Relaxed surfaces of Sr5Sn2As6 (Pbam)

Miller indices refer to the conventional cell with roughly a = 12.5 Å, b = 14.1 Å, c = 4.2 Å. A slab's termination, or an adsorbate's site, needn't be the most stable one. Unless it was free, the lattice is the bulk crystal's, which may come from another functional.

A (100) slab (24 As, 8 Sn and 20 Sr atoms), relaxed in r2SCAN+rVV10:
52
Lattice="8.4968 0 0 0 14.1188 0 0 0 27.8707" pbc="T T F"
Sr 0 0.144 7.974
As 2.137 8.472 8.695
As 6.36 8.472 8.695
Sr 4.248 10.742 9.146
As 0 2.818 9.279
As 4.248 2.881 9.265
Sr 0 10.601 9.298
Sr 0 6.236 9.468
Sr 4.248 6.21 9.472
As 2.097 13.025 9.721
As 6.399 13.025 9.721
Sn 2.213 1.509 10.282
Sn 6.283 1.509 10.282
Sn 2.136 8.53 11.286
Sn 6.361 8.53 11.286
As 2.122 5.957 11.864
As 6.375 5.957 11.864
As 0 9.826 12.321
As 4.248 9.859 12.293
Sr 0 13.178 12.294
Sr 4.248 13.159 12.273
Sr 0 3.581 12.407
Sr 4.248 3.605 12.412
As 2.135 1.393 12.912
As 6.362 1.393 12.912
Sr 0 7.049 13.938
Sr 4.248 7.07 13.932
As 2.114 12.726 14.958
As 6.383 12.726 14.958
As 4.248 4.293 15.55
Sr 0 10.514 15.459
Sr 4.248 10.538 15.464
Sr 4.248 0.941 15.577
Sr 0 0.959 15.598
As 0 4.26 15.578
As 2.126 8.162 16.007
As 6.37 8.162 16.007
Sn 2.112 5.589 16.585
Sn 6.385 5.589 16.585
Sn 2.035 12.61 17.589
Sn 6.462 12.61 17.589
As 2.151 1.094 18.149
As 6.346 1.094 18.149
Sr 0 7.909 18.398
Sr 4.248 7.883 18.403
Sr 4.248 3.517 18.573
As 0 11.237 18.605
As 4.248 11.301 18.592
Sr 0 3.377 18.725
As 2.112 5.647 19.175
As 6.385 5.647 19.175
Sr 4.248 13.975 19.897

A (100) slab (12 As, 4 Sn and 10 Sr atoms), relaxed in r2SCAN+rVV10 with the first 11 atoms held:
26
Lattice="4.2484 0 0 0 14.1188 0 0 0 26.9125" pbc="T T F"
Sn 2.124 8.535 11.262
As 2.124 5.966 11.813
As 0 9.827 12.296
Sr 0 13.157 12.323
Sr 0 3.646 12.423
As 2.124 1.451 12.977
Sr 0 7.059 13.935
As 2.124 12.668 14.894
Sr 0 10.473 15.448
Sr 0 0.962 15.548
As 0 4.291 15.574
Sr 0 0.271 7.85
As 2.124 8.478 8.648
As 0 2.896 9.237
Sr 0 10.586 9.229
Sr 0 6.255 9.448
As 2.124 13.133 9.576
Sn 2.124 1.645 10.387
As 2.124 8.146 15.967
Sn 2.124 5.58 16.592
Sn 2.124 12.713 17.653
As 2.124 1.204 17.885
Sr 0 7.948 18.407
As 0 11.326 18.497
Sr 0 3.343 18.734
As 2.124 5.652 19.167

A (010) slab (12 As, 4 Sn and 10 Sr atoms), relaxed in r2SCAN+rVV10:
26
Lattice="4.2484 0 0 0 12.4707 0 0 0 29.7508" pbc="T T F"
Sr 0 4.691 7.752
As 0 1.799 8.465
As 2.124 5.477 9.617
Sn 2.124 2.77 9.814
As 2.124 10.194 10.313
Sr 0 7.926 10.622
Sr 0 12.313 11.045
As 2.124 2.167 12.32
Sr 0 4.66 12.35
Sn 2.124 9.735 12.86
As 2.124 7.085 13.002
As 0 10.774 14.131
Sr 0 1.463 14.601
Sr 0 7.699 15.15
As 0 4.539 15.62
As 2.124 0.85 16.749
Sn 2.124 3.5 16.891
As 2.124 8.403 17.431
Sr 0 10.895 17.401
Sr 0 6.077 18.705
Sr 0 1.691 19.129
As 2.124 3.959 19.438
Sn 2.124 9.005 19.936
As 2.124 11.712 20.134
As 0 8.035 21.286
Sr 0 10.926 21.999

A (110) slab (24 As, 8 Sn and 20 Sr atoms), relaxed in r2SCAN+rVV10:
52
Lattice="4.2484 0 0 0 18.8378 0 0 0 36.6537" pbc="T T F"
Sr 0 16.789 8.041
As 2.124 14.994 8.953
Sr 0 5.737 9.95
As 0 18.494 10.547
As 2.124 3.574 10.647
Sn 2.124 16.868 10.854
Sr 0 13.909 11.096
As 2.124 7.549 11.274
Sr 0 2.327 12.432
Sn 2.124 5.316 12.628
As 0 11.461 13.032
As 2.124 15.378 12.97
Sr 0 8.321 13.38
Sr 0 17.656 13.779
As 0 5.011 14.24
As 2.124 1.009 14.536
Sn 2.124 11.157 14.646
Sr 0 14.065 14.956
As 2.124 8.824 15.825
Sr 0 2.604 16.475
As 2.124 12.765 16.733
Sn 2.124 18.334 16.704
As 0 16.682 16.799
Sr 0 6.705 16.914
Sr 0 10.546 17.673
As 2.124 4.692 18.04
As 2.124 1.238 18.614
Sr 0 14.221 18.981
Sr 0 18.062 19.74
Sn 2.124 6.433 19.949
As 0 8.085 19.854
As 2.124 12.002 19.92
Sr 0 3.326 20.179
As 2.124 15.943 20.829
Sr 0 10.702 21.697
Sn 2.124 13.61 22.008
As 2.124 4.92 22.118
As 0 0.919 22.413
Sr 0 7.111 22.874
Sr 0 16.447 23.273
As 0 13.306 23.621
As 2.124 9.39 23.684
Sn 2.124 0.614 24.026
Sr 0 3.603 24.221
As 2.124 17.218 25.38
Sr 0 10.858 25.558
Sn 2.124 7.899 25.8
As 2.124 2.356 26.006
As 0 6.274 26.107
Sr 0 0.192 26.704
As 2.124 9.773 27.7
Sr 0 7.978 28.613
